Relaxed surfaces of Nb5S2 (I4/mmm)

Miller indices refer to the conventional cell with roughly a = 3.3 Å, c = 23.1 Å. A slab's termination, or an adsorbate's site, needn't be the most stable one. Unless it was free, the lattice is the bulk crystal's, which may come from another functional.

A (001) slab with CO added as an adsorbate (1 C, 20 Nb, 1 O and 8 S atoms), relaxed in RPBE with the first 16 atoms held:
30
Lattice="6.6708 0 0 0 6.6708 0 0 0 23.5379" pbc="T T F"
S 0 0 6.144
S 3.335 0 6.144
S 0 3.335 6.144
S 3.335 3.335 6.144
Nb 1.668 1.668 7.148
Nb 5.003 1.668 7.148
Nb 1.668 5.003 7.148
Nb 5.003 5.003 7.148
Nb 0 0 8.881
Nb 3.335 0 8.881
Nb 0 3.335 8.881
Nb 3.335 3.335 8.881
Nb 1.668 1.668 10.519
Nb 5.003 1.668 10.519
Nb 1.668 5.003 10.519
Nb 5.003 5.003 10.519
Nb 0.01 0.011 12.172
Nb 3.324 0.011 12.173
Nb 0.01 3.325 12.172
Nb 3.324 3.325 12.172
Nb 5.001 5.005 13.807
Nb 5.001 1.669 13.899
Nb 1.666 5.005 13.899
Nb 1.666 1.669 14.171
S 3.382 3.385 14.885
S 6.62 3.385 14.885
S 3.382 6.624 14.885
S 6.62 6.624 14.885
C 1.665 1.669 16.327
O 1.664 1.669 17.481

A (001) slab with CO added as an adsorbate (1 C, 20 Nb, 1 O and 8 S atoms), relaxed in RPBE with the first 16 atoms held:
30
Lattice="6.6708 0 0 0 6.6708 0 0 0 23.5379" pbc="T T F"
S 0 0 6.144
S 3.335 0 6.144
S 0 3.335 6.144
S 3.335 3.335 6.144
Nb 1.668 1.668 7.148
Nb 5.003 1.668 7.148
Nb 1.668 5.003 7.148
Nb 5.003 5.003 7.148
Nb 0 0 8.881
Nb 3.335 0 8.881
Nb 0 3.335 8.881
Nb 3.335 3.335 8.881
Nb 1.668 1.668 10.519
Nb 5.003 1.668 10.519
Nb 1.668 5.003 10.519
Nb 5.003 5.003 10.519
Nb 0 0 12.158
Nb 3.335 0 12.158
Nb 0 3.335 12.158
Nb 3.335 3.335 12.158
Nb 1.667 1.666 13.884
Nb 5.003 1.666 13.884
Nb 1.668 5.002 13.884
Nb 5.003 5.002 13.884
S 0 3.334 14.904
S 3.335 3.334 14.904
S 0 6.67 14.902
S 3.335 6.67 14.904
C 0 1.564 19.126
O 0 2.385 19.917

A (116) slab (45 Nb and 18 S atoms), relaxed in r2SCAN+rVV10:
63
Lattice="4.6898 0 0 0 12.9814 0 0 0 35.2117" pbc="T T F"
S 0 6.207 7.391
Nb 2.345 6.582 8.22
Nb 0 8.039 9.093
S 2.345 4.374 9.299
Nb 0 5.194 9.854
Nb 2.345 9.213 10.023
Nb 0 10.539 10.776
Nb 2.345 6.614 10.886
S 0 3.088 11.219
S 0 12.822 11.687
Nb 2.345 3.874 11.778
Nb 2.345 12.013 11.757
Nb 0 7.938 11.854
Nb 2.345 9.355 12.703
Nb 0 5.284 12.79
S 2.345 1.764 13.173
Nb 0 10.938 13.621
Nb 0 2.561 13.707
Nb 2.345 6.618 13.718
S 2.345 11.632 14.137
Nb 0 8.017 14.601
Nb 2.345 3.993 14.743
S 0 0.504 15.182
Nb 2.345 9.523 15.53
Nb 0 5.349 15.635
Nb 2.345 1.296 15.704
S 0 10.254 16.041
Nb 2.345 6.703 16.533
Nb 0 2.733 16.712
S 2.345 12.232 17.218
Nb 0 8.169 17.511
Nb 2.345 4.086 17.606
Nb 0 0.003 17.701
S 2.345 8.922 17.994
Nb 0 5.439 18.499
Nb 2.345 1.47 18.678
S 0 10.9 19.17
Nb 2.345 6.877 19.508
Nb 0 2.824 19.577
Nb 2.345 11.631 19.682
S 0 7.669 20.03
Nb 2.345 4.179 20.469
Nb 0 0.156 20.61
S 2.345 9.523 21.075
Nb 2.345 1.555 21.494
Nb 0 5.612 21.504
Nb 0 10.217 21.591
S 2.345 6.409 22.039
Nb 0 2.889 22.422
Nb 2.345 11.8 22.508
Nb 0 0.234 23.358
Nb 2.345 4.299 23.434
S 0 8.332 23.525
Nb 2.345 9.141 23.454
S 0 5.085 23.993
Nb 2.345 1.559 24.325
Nb 0 10.615 24.436
Nb 2.345 11.941 25.189
Nb 0 2.979 25.358
S 2.345 3.799 25.913
Nb 0 0.134 26.118
Nb 2.345 1.59 26.991
S 0 1.965 27.821

A (001) slab (5 Nb and 2 S atoms), relaxed in r2SCAN:
7
Lattice="3.3205 0 0 0 3.3205 0 0 0 23.4215" pbc="T T F"
S 0 0 7.385
Nb 1.66 1.66 8.367
Nb 0 0 10.088
Nb 1.66 1.66 11.711
Nb 0 0 13.334
Nb 1.66 1.66 15.055
S 0 0 16.037

A (001) slab with CO added as an adsorbate (1 C, 20 Nb, 1 O and 8 S atoms), relaxed in r2SCAN with the first 16 atoms held:
30
Lattice="6.6409 0 0 0 6.6409 0 0 0 23.4215" pbc="T T F"
S 0 0 6.135
S 3.32 0 6.135
S 0 3.32 6.135
S 3.32 3.32 6.135
Nb 1.66 1.66 7.117
Nb 4.981 1.66 7.117
Nb 1.66 4.981 7.117
Nb 4.981 4.981 7.117
Nb 0 0 8.838
Nb 3.32 0 8.838
Nb 0 3.32 8.838
Nb 3.32 3.32 8.838
Nb 1.66 1.66 10.461
Nb 4.981 1.66 10.461
Nb 1.66 4.981 10.461
Nb 4.981 4.981 10.461
Nb 0.008 0.01 12.101
Nb 3.311 0.01 12.101
Nb 0.008 3.312 12.101
Nb 3.311 3.312 12.101
Nb 4.978 4.983 13.738
Nb 4.978 1.663 13.819
Nb 1.658 4.983 13.819
Nb 1.658 1.662 14.061
S 3.363 3.367 14.786
S 6.595 3.367 14.785
S 3.363 6.598 14.786
S 6.594 6.599 14.785
C 1.659 1.662 16.207
O 1.661 1.662 17.347

A (001) slab with CO added as an adsorbate (1 C, 20 Nb, 1 O and 8 S atoms), relaxed in r2SCAN with the first 16 atoms held:
30
Lattice="6.6409 0 0 0 6.6409 0 0 0 23.4215" pbc="T T F"
S 0 0 6.135
S 3.32 0 6.135
S 0 3.32 6.135
S 3.32 3.32 6.135
Nb 1.66 1.66 7.117
Nb 4.981 1.66 7.117
Nb 1.66 4.981 7.117
Nb 4.981 4.981 7.117
Nb 0 0 8.838
Nb 3.32 0 8.838
Nb 0 3.32 8.838
Nb 3.32 3.32 8.838
Nb 1.66 1.66 10.461
Nb 4.981 1.66 10.461
Nb 1.66 4.981 10.461
Nb 4.981 4.981 10.461
Nb 0.003 3.318 12.087
Nb 3.323 3.318 12.088
Nb 0.003 6.638 12.088
Nb 3.323 6.638 12.088
Nb 1.67 1.652 13.804
Nb 4.991 1.652 13.801
Nb 1.67 4.97 13.808
Nb 4.991 4.97 13.804
S 0.008 3.311 14.801
S 3.331 3.311 14.801
S 0.008 6.633 14.802
S 3.331 6.634 14.802
C 1.68 5.311 17.714
O 1.711 6.216 18.384

A (001) slab with H added as an adsorbate (1 H, 20 Nb and 8 S atoms), relaxed in r2SCAN with the first 16 atoms held:
29
Lattice="6.6409 0 0 0 6.6409 0 0 0 23.4215" pbc="T T F"
S 0 0 6.135
S 3.32 0 6.135
S 0 3.32 6.135
S 3.32 3.32 6.135
Nb 1.66 1.66 7.117
Nb 4.981 1.66 7.117
Nb 1.66 4.981 7.117
Nb 4.981 4.981 7.117
Nb 0 0 8.838
Nb 3.32 0 8.838
Nb 0 3.32 8.838
Nb 3.32 3.32 8.838
Nb 1.66 1.66 10.461
Nb 4.981 1.66 10.461
Nb 1.66 4.981 10.461
Nb 4.981 4.981 10.461
Nb 3.324 3.324 12.092
Nb 6.638 3.324 12.091
Nb 3.324 6.638 12.091
Nb 6.638 6.638 12.091
Nb 4.981 1.66 13.819
Nb 1.66 4.981 13.819
Nb 4.981 4.981 13.778
Nb 1.661 1.661 13.976
S 3.339 3.339 14.8
S 6.623 3.339 14.8
S 3.339 6.623 14.8
S 6.623 6.623 14.801
H 1.66 1.66 15.757
